Relaxed structures: Pnnm CuSe2(010) on R-3m Bi2Te3(0001)

6 cells of CuSe2(010) on 7 of Bi2Te3(0001), with [001] along [10-10]; the film is strained by +2.4% and +1.8% in the plane and −2.4% along its normal. The learned potential PET-MAD placed the film on the substrate, for up to three pairs of terminations. DFT then relaxed up to 6 Å on each side of the interface, with the rest of the substrate held and the rest of the film rigid, and the same atoms of each slab alone.

The interface (42 Bi, 24 Cu, 48 Se and 63 Te atoms), relaxed in r2SCAN+rVV10:
177
Lattice="0 7.6092 0 -15.3761 -3.8046 0 0 0 56" pbc="T T F"
Te -15.369 -3.8 7.039
Te -13.172 0.005 7.039
Te -8.779 0.005 7.039
Te -4.386 0.005 7.039
Te -10.976 3.81 7.039
Te -6.583 3.81 7.039
Te -2.189 3.81 7.039
Bi -13.173 -2.531 8.746
Bi -15.369 1.273 8.746
Bi -10.976 1.273 8.746
Bi -6.583 1.273 8.746
Bi -2.19 1.273 8.746
Bi -8.78 5.078 8.746
Bi -4.386 5.078 8.746
Te -15.373 -1.264 10.81
Te -10.979 -1.264 10.81
Te -6.586 -1.264 10.81
Te -13.176 2.54 10.81
Te -8.783 2.54 10.81
Te -4.39 2.54 10.81
Te -2.193 6.345 10.81
Bi -13.179 0 12.847
Bi -8.786 0 12.847
Bi -4.393 0 12.847
Bi 0 0 12.847
Bi -10.983 3.805 12.847
Bi -6.59 3.805 12.847
Bi -2.197 3.805 12.847
Te -13.179 -2.536 14.566
Te -10.983 1.268 14.566
Te -6.59 1.268 14.566
Te -2.197 1.268 14.566
Te -8.786 5.073 14.566
Te -4.393 5.073 14.566
Te 0 5.073 14.566
Te -10.983 -1.268 17.578
Te -6.59 -1.268 17.578
Te -13.179 2.536 17.578
Te -8.786 2.536 17.578
Te -4.393 2.536 17.578
Te 0 2.536 17.578
Te -2.197 6.341 17.578
Bi -13.18 0 19.297
Bi -8.786 0 19.297
Bi -4.393 0 19.297
Bi 0 0 19.297
Bi -10.983 3.805 19.297
Bi -6.59 3.805 19.297
Bi -2.197 3.805 19.297
Te -13.179 -2.536 21.335
Te -10.983 1.268 21.335
Te -6.59 1.268 21.335
Te -2.197 1.268 21.335
Te -8.786 5.073 21.335
Te -4.393 5.073 21.335
Te 0 5.073 21.335
Bi -10.983 -1.268 23.374
Bi -6.59 -1.268 23.374
Bi -13.179 2.536 23.374
Bi -8.786 2.536 23.374
Bi -4.393 2.536 23.374
Bi 0 2.536 23.374
Bi -2.197 6.341 23.374
Te -13.179 0 25.093
Te -8.786 0 25.093
Te -4.393 0 25.093
Te 0 0 25.093
Te -10.983 3.805 25.093
Te -6.59 3.805 25.093
Te -2.197 3.805 25.093
Te -13.179 -2.536 28.105
Te -10.983 1.268 28.105
Te -6.59 1.268 28.105
Te -2.197 1.268 28.105
Te -8.786 5.073 28.105
Te -4.393 5.073 28.105
Te 0 5.073 28.105
Bi -10.983 -1.268 29.824
Bi -6.59 -1.268 29.824
Bi -13.179 2.536 29.824
Bi -8.786 2.536 29.824
Bi -4.393 2.536 29.824
Bi 0 2.536 29.824
Bi -2.197 6.341 29.824
Te -6.595 3.791 31.844
Te -2.2 3.786 31.829
Te -13.177 -0.011 31.851
Te -8.786 0 31.883
Te -4.396 0.005 31.89
Te -0.001 0.005 31.881
Te -10.983 3.803 31.869
Bi -13.19 -2.535 33.929
Bi -10.984 1.242 33.913
Bi -6.585 1.259 33.941
Bi -2.197 1.271 33.94
Bi -4.398 5.028 33.862
Bi -0.004 5.028 33.865
Bi -8.796 5.053 33.901
Te -2.205 6.315 35.543
Te -10.942 -1.282 35.633
Te -6.545 -1.291 35.576
Te -13.243 2.515 35.578
Te -8.836 2.519 35.644
Te -15.357 -1.275 35.67
Te -4.399 2.524 35.679
Se -12.437 0.579 38.435
Se -7.314 0.613 38.449
Se -12.409 4.386 38.44
Se -7.292 4.355 38.427
Se -2.178 4.355 38.425
Se -2.174 0.617 38.452
Cu -13.817 -1.325 39.27
Cu -8.659 -1.326 39.277
Cu -13.816 2.485 39.297
Cu -8.729 2.488 39.291
Cu -3.604 2.488 39.276
Cu -3.532 6.287 39.29
Se -10.364 0.563 39.612
Se -5.237 0.571 39.616
Se -0.107 0.585 39.63
Se -10.357 4.398 39.64
Se -5.237 4.39 39.627
Se -0.113 4.375 39.613
Se -12.823 -1.324 41.527
Se -7.691 -1.325 41.531
Se -12.818 2.48 41.536
Se -7.698 2.482 41.533
Se -2.575 2.482 41.527
Se -2.563 6.284 41.535
Cu -11.21 0.575 42.144
Cu -6.084 0.578 42.145
Cu -0.96 0.581 42.148
Cu -6.088 4.384 42.148
Cu -0.961 4.38 42.144
Cu -11.213 4.386 42.151
Se -14.751 -1.316 42.85
Se -9.624 -1.317 42.851
Se -14.75 2.485 42.852
Se -9.624 2.486 42.854
Se -4.5 2.488 42.851
Se -4.499 6.291 42.85
Se -12.192 0.58 44.52
Se -7.066 0.58 44.52
Se -1.941 0.58 44.52
Se -12.192 4.385 44.52
Se -7.066 4.385 44.52
Se -1.941 4.385 44.52
Cu -13.788 -1.317 45.253
Cu -8.663 -1.317 45.253
Cu -13.788 2.488 45.253
Cu -8.663 2.488 45.253
Cu -3.538 2.488 45.253
Cu -3.538 6.293 45.253
Se -10.265 0.585 45.853
Se -5.139 0.585 45.853
Se -0.014 0.585 45.853
Se -10.265 4.389 45.853
Se -5.139 4.389 45.853
Se -0.014 4.389 45.853
Se -12.948 -1.32 47.751
Se -7.822 -1.32 47.751
Se -12.948 2.485 47.751
Se -7.822 2.485 47.751
Se -2.697 2.485 47.751
Se -2.697 6.289 47.751
Cu -11.226 0.583 48.084
Cu -6.101 0.583 48.084
Cu -0.975 0.583 48.084
Cu -11.226 4.387 48.084
Cu -6.101 4.387 48.084
Cu -0.975 4.387 48.084
Se -14.978 -1.318 48.976
Se -9.853 -1.318 48.976
Se -14.978 2.486 48.976
Se -9.853 2.486 48.976
Se -4.727 2.486 48.976
Se -4.727 6.291 48.976

The strained slab of Pnnm CuSe2(010) alone (24 Cu and 48 Se atoms), relaxed in r2SCAN+rVV10:
72
Lattice="0 7.6092 0 -15.3761 -3.8046 0 0 0 24" pbc="T T F"
Se -12.415 0.578 6.729
Se -7.289 0.577 6.728
Se -2.164 0.579 6.728
Se -12.415 4.383 6.728
Se -7.29 4.382 6.728
Se -2.164 4.384 6.729
Cu -13.789 -1.325 7.6
Cu -8.663 -1.326 7.599
Cu -13.788 2.48 7.599
Cu -8.663 2.478 7.599
Cu -3.537 2.48 7.599
Cu -3.538 6.285 7.6
Se -10.357 0.573 7.912
Se -5.232 0.574 7.912
Se -0.107 0.574 7.912
Se -10.357 4.377 7.912
Se -5.231 4.379 7.912
Se -0.106 4.379 7.911
Se -12.808 -1.329 9.847
Se -7.683 -1.329 9.847
Se -12.808 2.476 9.847
Se -7.683 2.475 9.847
Se -2.557 2.477 9.847
Se -2.557 6.281 9.847
Cu -11.203 0.574 10.453
Cu -6.078 0.574 10.453
Cu -0.953 0.575 10.453
Cu -11.203 4.379 10.453
Cu -6.078 4.379 10.453
Cu -0.953 4.38 10.453
Se -14.743 -1.32 11.158
Se -9.617 -1.321 11.158
Se -14.742 2.485 11.158
Se -9.617 2.483 11.158
Se -4.492 2.484 11.158
Se -4.492 6.289 11.158
Se -12.18 0.575 12.828
Se -7.054 0.575 12.828
Se -1.929 0.575 12.828
Se -12.18 4.379 12.828
Se -7.054 4.379 12.828
Se -1.929 4.379 12.828
Cu -13.777 -1.322 13.562
Cu -8.651 -1.322 13.562
Cu -13.777 2.483 13.562
Cu -8.651 2.483 13.562
Cu -3.526 2.483 13.562
Cu -3.526 6.287 13.562
Se -10.253 0.58 14.161
Se -5.128 0.58 14.161
Se -0.002 0.58 14.161
Se -10.253 4.384 14.161
Se -5.128 4.384 14.161
Se -0.002 4.384 14.161
Se -12.936 -1.325 16.059
Se -7.811 -1.325 16.059
Se -12.936 2.479 16.059
Se -7.811 2.479 16.059
Se -2.685 2.479 16.059
Se -2.685 6.284 16.059
Cu -11.214 0.577 16.392
Cu -6.089 0.577 16.392
Cu -0.964 0.577 16.392
Cu -11.214 4.382 16.392
Cu -6.089 4.382 16.392
Cu -0.964 4.382 16.392
Se -14.966 -1.324 17.285
Se -9.841 -1.324 17.285
Se -14.966 2.481 17.285
Se -9.841 2.481 17.285
Se -4.716 2.481 17.285
Se -4.716 6.286 17.285
